Relaxed structures from a DFT study of PhSH adsorbed on Si0.5Ge0.5(100)-(2×1), with one H on each dimer atom

They can include metastable forms and reference structures, such as a clean host or a free molecule. Learned potentials proposed many of the starting structures, and made any amorphous part.

A slab (C6Ge28H30SSi28), relaxed in r2SCAN+rVV10 with the first 32 atoms held:
93
Lattice="11.0667 0 0 0 11.0667 0 0 0 32" pbc="T T F"
H 3.598 0.842 5.015
H 9.121 0.841 5.006
H 4.704 1.916 5.021
H 10.257 1.954 5.036
H 0.807 3.582 5.037
H 6.372 3.599 5.017
H 1.93 4.685 5.029
H 7.483 4.721 5.046
H 9.133 6.326 5.044
H 3.584 6.371 5
H 4.724 7.489 5.036
H 10.237 7.505 5.044
H 0.831 9.102 5.049
H 6.342 9.119 5.042
H 1.928 10.234 5.017
H 7.467 10.225 5.018
Ge 2.767 0 5.959
Ge 8.3 0 5.959
Si 0 2.767 5.959
Ge 5.533 2.767 5.959
Ge 2.767 5.533 5.959
Si 8.3 5.533 5.959
Si 0 8.3 5.959
Si 5.533 8.3 5.959
Si 1.383 1.383 7.343
Ge 6.917 1.383 7.343
Si 4.15 4.15 7.343
Ge 9.683 4.15 7.343
Si 1.383 6.917 7.343
Si 6.917 6.917 7.343
Ge 4.15 9.683 7.343
Ge 9.683 9.683 7.343
Si 2.725 2.808 8.676
Si 0.053 5.513 8.702
Ge 5.533 5.533 8.722
Ge 2.755 8.274 8.74
Si 8.259 8.303 8.689
Si 5.549 11.049 8.714
Ge 11.065 0.044 8.761
Ge 8.331 2.74 8.786
Ge 4.121 1.388 9.987
Ge 9.67 6.901 9.985
Si 1.372 4.133 10.137
Si 6.931 4.161 10.061
Si 1.396 9.696 10.053
Si 9.714 1.399 10.226
Ge 4.161 6.916 10.223
Ge 6.905 9.667 10.168
Si 8.284 5.542 11.349
Si 2.771 11.051 11.345
Ge 5.529 2.784 11.376
Ge 11.057 8.321 11.368
Si 0.039 2.765 11.571
Ge 2.732 5.492 11.629
Si 5.535 8.306 11.637
Ge 8.338 11.06 11.633
Si 1.463 1.287 12.8
Ge 9.635 4.235 12.844
Si 6.993 6.838 12.829
Si 4.083 9.777 12.835
Ge 6.826 1.436 12.933
Ge 1.292 6.989 12.945
Si 9.78 9.612 12.908
Ge 4.22 4.077 12.975
Si 4.991 0.457 14.112
Ge 3.247 2.165 14.143
Si 6.08 5.08 14.105
Si 10.514 6.054 14.127
Ge 8.792 7.787 14.113
Ge 2.26 8.897 14.124
Si 0.505 10.608 14.06
Ge 7.782 3.322 14.154
H 5.34 0.039 15.502
H 5.796 5.527 15.498
H 10.822 5.65 15.533
H 8.364 8.149 15.544
H 0.166 11.027 15.454
H 2.766 2.455 15.563
H 8.192 2.988 15.6
H 2.655 8.598 15.581
S 3.054 5.981 16.636
H 1.722 6.149 16.653
H 5.222 4.298 17.321
C 3.071 4.385 17.386
C 4.311 3.774 17.585
H 0.938 4.174 17.596
C 1.905 3.708 17.745
C 4.376 2.49 18.11
H 5.344 2.023 18.249
C 1.983 2.427 18.276
C 3.215 1.807 18.452
H 1.07 1.909 18.544
H 3.269 0.804 18.857

A slab (C6Ge28H30SSi28), relaxed in r2SCAN+rVV10 with the first 32 atoms held:
93
Lattice="11.0667 0 0 0 11.0667 0 0 0 32" pbc="T T F"
H 3.598 0.842 5.015
H 9.121 0.841 5.006
H 4.704 1.916 5.021
H 10.257 1.954 5.036
H 0.807 3.582 5.037
H 6.372 3.599 5.017
H 1.93 4.685 5.029
H 7.483 4.721 5.046
H 9.133 6.326 5.044
H 3.584 6.371 5
H 4.724 7.489 5.036
H 10.237 7.505 5.044
H 0.831 9.102 5.049
H 6.342 9.119 5.042
H 1.928 10.234 5.017
H 7.467 10.225 5.018
Ge 2.767 0 5.959
Ge 8.3 0 5.959
Si 0 2.767 5.959
Ge 5.533 2.767 5.959
Ge 2.767 5.533 5.959
Si 8.3 5.533 5.959
Si 0 8.3 5.959
Si 5.533 8.3 5.959
Si 1.383 1.383 7.343
Ge 6.917 1.383 7.343
Si 4.15 4.15 7.343
Ge 9.683 4.15 7.343
Si 1.383 6.917 7.343
Si 6.917 6.917 7.343
Ge 4.15 9.683 7.343
Ge 9.683 9.683 7.343
Si 2.725 2.808 8.675
Si 0.053 5.513 8.702
Ge 5.531 5.534 8.721
Ge 2.753 8.277 8.741
Si 8.26 8.303 8.689
Si 5.55 11.048 8.714
Ge 11.064 0.044 8.761
Ge 8.331 2.74 8.787
Ge 4.12 1.387 9.985
Ge 9.672 6.902 9.984
Si 1.37 4.131 10.137
Si 6.93 4.162 10.059
Si 1.394 9.697 10.057
Si 9.714 1.398 10.228
Ge 4.158 6.918 10.223
Ge 6.906 9.668 10.167
Si 8.284 5.544 11.344
Si 2.77 11.055 11.349
Ge 5.529 2.78 11.372
Ge 11.058 8.318 11.372
Si 0.036 2.767 11.574
Ge 2.727 5.494 11.628
Si 5.536 8.306 11.634
Ge 8.339 11.059 11.635
Si 1.456 1.286 12.808
Ge 9.63 4.238 12.842
Si 6.992 6.837 12.824
Si 4.081 9.774 12.833
Ge 6.831 1.44 12.933
Si 9.779 9.608 12.911
Ge 4.228 4.087 12.965
Ge 1.287 6.983 12.953
Si 4.997 0.453 14.106
Ge 3.258 2.17 14.13
Si 6.08 5.086 14.107
Si 10.506 6.05 14.135
Ge 8.787 7.784 14.114
Ge 2.265 8.887 14.126
Si 0.507 10.598 14.066
Ge 7.779 3.328 14.157
H 5.338 0.042 15.501
H 5.779 5.538 15.486
H 10.796 5.636 15.539
H 8.352 8.148 15.543
H 0.167 11.019 15.458
H 2.806 2.47 15.57
H 8.195 2.99 15.6
H 2.672 8.584 15.577
H 2.04 4.357 16.638
S 2.336 5.665 16.711
H 3.978 3.328 17.444
C 3.948 5.481 17.4
H 4.22 7.615 17.482
C 4.533 4.237 17.641
C 4.67 6.646 17.667
C 5.834 4.166 18.119
C 5.969 6.562 18.147
H 6.281 3.193 18.291
H 6.523 7.472 18.343
C 6.562 5.323 18.368
H 7.579 5.261 18.734

A slab (C6Ge28H30SSi28), relaxed in r2SCAN+rVV10 with the first 32 atoms held:
93
Lattice="11.0667 0 0 0 11.0667 0 0 0 32" pbc="T T F"
H 3.598 0.842 5.015
H 9.121 0.841 5.006
H 4.704 1.916 5.021
H 10.257 1.954 5.036
H 0.807 3.582 5.037
H 6.372 3.599 5.017
H 1.93 4.685 5.029
H 7.483 4.721 5.046
H 9.133 6.326 5.044
H 3.584 6.371 5
H 4.724 7.489 5.036
H 10.237 7.505 5.044
H 0.831 9.102 5.049
H 6.342 9.119 5.042
H 1.928 10.234 5.017
H 7.467 10.225 5.018
Ge 2.767 0 5.959
Ge 8.3 0 5.959
Si 0 2.767 5.959
Ge 5.533 2.767 5.959
Ge 2.767 5.533 5.959
Si 8.3 5.533 5.959
Si 0 8.3 5.959
Si 5.533 8.3 5.959
Si 1.383 1.383 7.343
Ge 6.917 1.383 7.343
Si 4.15 4.15 7.343
Ge 9.683 4.15 7.343
Si 1.383 6.917 7.343
Si 6.917 6.917 7.343
Ge 4.15 9.683 7.343
Ge 9.683 9.683 7.343
Si 2.724 2.81 8.674
Si 0.05 5.513 8.704
Ge 5.531 5.533 8.72
Ge 2.753 8.277 8.742
Si 8.26 8.303 8.688
Si 5.549 11.049 8.714
Ge 11.064 0.044 8.76
Ge 8.331 2.741 8.787
Ge 4.119 1.39 9.982
Ge 9.668 6.903 9.988
Si 1.369 4.131 10.137
Si 6.929 4.163 10.059
Si 1.393 9.698 10.057
Si 9.716 1.399 10.227
Ge 4.158 6.915 10.223
Ge 6.907 9.667 10.166
Si 8.276 5.545 11.35
Si 2.767 11.063 11.345
Ge 5.531 2.779 11.371
Ge 11.059 8.317 11.373
Si 0.037 2.765 11.577
Ge 2.725 5.493 11.629
Si 5.534 8.306 11.632
Ge 8.342 11.059 11.633
Si 1.458 1.287 12.818
Ge 9.63 4.24 12.839
Si 6.987 6.843 12.836
Si 4.077 9.777 12.816
Ge 6.83 1.435 12.93
Si 9.782 9.611 12.911
Ge 4.22 4.075 12.964
Ge 1.292 6.987 12.954
Si 4.998 0.442 14.101
Ge 3.263 2.159 14.145
Si 6.075 5.075 14.104
Si 10.509 6.05 14.13
Ge 8.793 7.787 14.114
Ge 2.273 8.893 14.12
Si 0.511 10.594 14.07
Ge 7.784 3.321 14.152
H 5.344 0.02 15.491
H 5.759 5.497 15.505
H 10.792 5.625 15.529
H 8.364 8.152 15.546
H 0.168 11.013 15.462
H 2.84 2.461 15.593
H 8.193 2.989 15.598
H 2.717 8.603 15.551
H 3.813 4.893 16.622
S 2.482 5.075 16.66
C 2.514 6.677 17.397
H 0.364 6.78 17.447
H 4.656 6.873 17.491
C 1.29 7.3 17.657
C 3.702 7.348 17.69
C 1.263 8.587 18.175
C 3.662 8.633 18.213
H 0.308 9.063 18.362
H 4.592 9.147 18.428
C 2.446 9.264 18.451
H 2.42 10.27 18.85

A slab (C6Ge28H30SSi28), relaxed in r2SCAN+rVV10 with the first 32 atoms held:
93
Lattice="11.0667 0 0 0 11.0667 0 0 0 32" pbc="T T F"
H 3.598 0.842 5.015
H 9.121 0.841 5.006
H 4.704 1.916 5.021
H 10.257 1.954 5.036
H 0.807 3.582 5.037
H 6.372 3.599 5.017
H 1.93 4.685 5.029
H 7.483 4.721 5.046
H 9.133 6.326 5.044
H 3.584 6.371 5
H 4.724 7.489 5.036
H 10.237 7.505 5.044
H 0.831 9.102 5.049
H 6.342 9.119 5.042
H 1.928 10.234 5.017
H 7.467 10.225 5.018
Ge 2.767 0 5.959
Ge 8.3 0 5.959
Si 0 2.767 5.959
Ge 5.533 2.767 5.959
Ge 2.767 5.533 5.959
Si 8.3 5.533 5.959
Si 0 8.3 5.959
Si 5.533 8.3 5.959
Si 1.383 1.383 7.343
Ge 6.917 1.383 7.343
Si 4.15 4.15 7.343
Ge 9.683 4.15 7.343
Si 1.383 6.917 7.343
Si 6.917 6.917 7.343
Ge 4.15 9.683 7.343
Ge 9.683 9.683 7.343
Si 2.725 2.807 8.675
Si 0.049 5.515 8.703
Ge 5.533 5.533 8.721
Ge 2.751 8.279 8.741
Si 8.258 8.305 8.689
Si 5.551 11.048 8.714
Ge 11.063 0.045 8.761
Ge 8.333 2.737 8.785
Ge 4.121 1.385 9.985
Ge 9.667 6.904 9.988
Si 1.365 4.128 10.133
Si 6.933 4.157 10.056
Si 1.392 9.7 10.057
Si 9.712 1.396 10.232
Ge 4.161 6.921 10.218
Ge 6.91 9.673 10.171
Si 8.28 5.54 11.345
Ge 5.539 2.772 11.371
Ge 11.045 8.334 11.373
Si 2.769 11.056 11.35
Si 0.033 2.764 11.578
Ge 2.725 5.495 11.611
Si 5.539 8.309 11.631
Ge 8.342 11.06 11.651
Si 1.457 1.286 12.813
Ge 9.632 4.242 12.846
Si 6.991 6.84 12.821
Si 4.082 9.774 12.831
Ge 4.223 4.081 12.941
Ge 1.282 6.985 12.925
Si 9.774 9.609 12.938
Ge 6.834 1.442 12.953
Si 4.982 0.462 14.104
Ge 3.25 2.185 14.137
Si 6.057 5.095 14.1
Si 10.518 6.052 14.133
Ge 8.786 7.771 14.117
Ge 2.27 8.873 14.117
Si 0.521 10.591 14.071
Ge 7.77 3.35 14.159
H 5.301 0.041 15.503
H 5.718 5.514 15.493
H 10.856 5.65 15.531
H 8.309 8.094 15.531
H 0.228 11.024 15.467
H 2.823 2.519 15.576
H 8.176 3.062 15.614
H 2.672 8.536 15.565
S 8.56 0.503 16.661
H 7.235 0.723 16.652
H 10.647 9.827 17.432
C 8.499 9.971 17.399
H 6.354 9.816 17.502
C 9.712 9.324 17.649
C 7.299 9.322 17.694
C 7.318 8.034 18.212
C 9.717 8.034 18.161
H 10.664 7.538 18.341
C 8.523 7.38 18.44
H 6.38 7.538 18.43
H 8.531 6.371 18.834
